Relaxed surfaces of MnFe2B (Pnma)

Miller indices refer to the conventional cell with roughly a = 5.4 Å, b = 6.7 Å, c = 4.4 Å. A slab's termination, or an adsorbate's site, needn't be the most stable one. Unless it was free, the lattice is the bulk crystal's, which may come from another functional.

A (110) slab (8 B, 16 Fe and 8 Mn atoms, net moment 56.5 μB), relaxed in RPBE:
32
Lattice="4.3676 0 0 0 8.7345 0 0 0 21.8294" pbc="T T F"
Fe 1.611 7.01 7.156
B 0.431 8.71 7.345
Fe 0.577 2.013 7.597
Mn 0.446 4.747 7.596
Mn 2.712 0.545 7.756
Fe 2.706 3.21 7.756
B 2.561 5.277 8.144
Fe 3.802 7.021 8.26
B 1.806 1.846 9.334
Fe 0.631 0.108 9.369
Mn 1.703 6.548 9.737
Fe 1.565 3.889 9.758
Mn 3.859 2.362 9.882
Fe 3.733 5.013 9.917
Fe 2.824 0.055 10.419
B 4.025 7.044 10.363
Fe 1.544 1.873 11.41
B 0.343 3.617 11.466
Fe 0.635 5.648 11.913
Mn 0.508 8.299 11.948
Mn 2.664 4.114 12.092
Fe 2.803 6.773 12.072
B 2.562 0.082 12.496
Fe 3.737 1.82 12.461
Fe 0.566 3.641 13.569
B 1.807 5.385 13.686
Mn 1.656 1.382 14.074
Fe 1.662 7.451 14.074
Mn 3.922 5.915 14.234
Fe 3.79 8.649 14.232
B 3.937 1.951 14.484
Fe 2.757 3.651 14.673

A (110) slab with N added as an adsorbate (16 B, 32 Fe, 16 Mn and 1 N atoms, net moment 110.2 μB), relaxed in RPBE with the first 32 atoms held:
65
Lattice="-8.7352 0 0 -4.3676 -8.7345 0 0 0 21.8294" pbc="T T F"
Fe -7.124 -1.724 5.906
Fe -2.757 -1.724 5.906
B -8.304 -0.024 6.095
B -3.937 -0.024 6.095
Fe -8.158 -6.722 6.347
Fe -3.79 -6.722 6.347
Mn -8.29 -3.988 6.346
Mn -3.922 -3.988 6.346
Mn -10.391 -8.189 6.506
Mn -6.024 -8.189 6.506
Fe -10.397 -5.524 6.506
Fe -6.029 -5.524 6.506
B -6.174 -3.458 6.894
B -1.807 -3.458 6.894
Fe -9.301 -1.714 7.01
Fe -4.934 -1.714 7.01
Fe -12.472 -8.627 8.119
Fe -8.104 -8.627 8.119
B -11.297 -6.889 8.084
B -6.929 -6.889 8.084
Fe -7.17 -4.845 8.508
Fe -2.803 -4.845 8.508
Mn -7.032 -2.186 8.487
Mn -2.664 -2.186 8.487
Mn -9.244 -6.372 8.632
Mn -4.876 -6.372 8.632
Fe -9.37 -3.721 8.667
Fe -5.002 -3.721 8.667
B -9.078 -1.69 9.113
B -4.71 -1.69 9.113
Fe -10.279 -8.68 9.169
Fe -5.911 -8.68 9.169
Fe -11.554 -6.862 10.156
Fe -7.195 -6.865 10.155
B -8.387 -5.121 10.218
B -4.016 -5.121 10.222
Fe -8.103 -3.087 10.655
Fe -3.727 -3.09 10.663
Mn -8.226 -0.428 10.7
Mn -3.867 -0.431 10.698
Mn -6.068 -4.638 10.824
Fe -5.932 -1.967 10.818
Fe -1.557 -1.965 10.824
Mn -10.432 -4.626 10.851
B -6.174 -8.652 11.241
Fe -9.368 -6.923 11.217
Fe -5.004 -6.916 11.197
B -10.541 -8.669 11.262
Fe -8.154 -5.101 12.32
Fe -3.789 -5.1 12.332
B -6.903 -3.369 12.377
B -2.543 -3.34 12.44
Mn -7.066 -7.355 12.818
Mn -11.446 -7.343 12.822
Fe -2.738 -1.266 12.798
Mn -9.159 -2.861 12.928
Fe -7.065 -1.356 12.869
Mn -4.811 -2.83 12.972
Fe -4.935 -0.101 12.986
Fe -0.585 -0.099 12.999
B -9.152 -6.784 13.237
B -4.833 -6.802 13.207
Fe -10.324 -5.07 13.44
Fe -5.979 -5.087 13.419
N -8.585 -1.455 13.887

A (110) slab (16 B, 32 Fe and 16 Mn atoms, net moment 113.1 μB), relaxed in RPBE with the first 32 atoms held:
64
Lattice="-8.7352 0 0 -4.3676 -8.7345 0 0 0 21.8294" pbc="T T F"
Fe -7.124 -1.724 5.906
Fe -2.757 -1.724 5.906
B -8.304 -0.024 6.095
B -3.937 -0.024 6.095
Fe -8.158 -6.722 6.347
Fe -3.79 -6.722 6.347
Mn -8.29 -3.988 6.346
Mn -3.922 -3.988 6.346
Mn -10.391 -8.189 6.506
Mn -6.024 -8.189 6.506
Fe -10.397 -5.524 6.506
Fe -6.029 -5.524 6.506
B -6.174 -3.458 6.894
B -1.807 -3.458 6.894
Fe -9.301 -1.714 7.01
Fe -4.934 -1.714 7.01
Fe -12.472 -8.627 8.119
Fe -8.104 -8.627 8.119
B -11.297 -6.889 8.084
B -6.929 -6.889 8.084
Fe -7.17 -4.845 8.508
Fe -2.803 -4.845 8.508
Mn -7.032 -2.186 8.487
Mn -2.664 -2.186 8.487
Mn -9.244 -6.372 8.632
Mn -4.876 -6.372 8.632
Fe -9.37 -3.721 8.667
Fe -5.002 -3.721 8.667
B -9.078 -1.69 9.113
B -4.71 -1.69 9.113
Fe -10.279 -8.68 9.169
Fe -5.911 -8.68 9.169
Fe -11.557 -6.861 10.16
Fe -7.19 -6.862 10.16
B -8.391 -5.119 10.218
B -4.021 -5.118 10.217
Fe -8.099 -3.09 10.665
Fe -3.731 -3.089 10.665
Mn -8.223 -0.436 10.695
Mn -3.858 -0.436 10.698
Mn -10.437 -4.623 10.844
Mn -6.067 -4.623 10.846
Fe -5.93 -1.963 10.822
Fe -1.563 -1.961 10.822
B -10.54 -8.655 11.247
B -6.173 -8.654 11.246
Fe -9.365 -6.918 11.212
Fe -4.997 -6.917 11.214
Fe -8.168 -5.1 12.321
Fe -3.801 -5.096 12.321
B -6.93 -3.354 12.442
B -2.561 -3.354 12.44
Mn -11.449 -7.359 12.823
Mn -7.081 -7.358 12.826
Fe -7.075 -1.284 12.821
Fe -2.704 -1.287 12.825
Mn -9.18 -2.823 12.991
Mn -4.812 -2.819 12.991
Fe -4.947 -0.089 12.984
Fe -0.577 -0.09 12.981
B -9.167 -6.787 13.234
B -4.796 -6.785 13.237
Fe -10.348 -5.09 13.427
Fe -5.978 -5.088 13.429
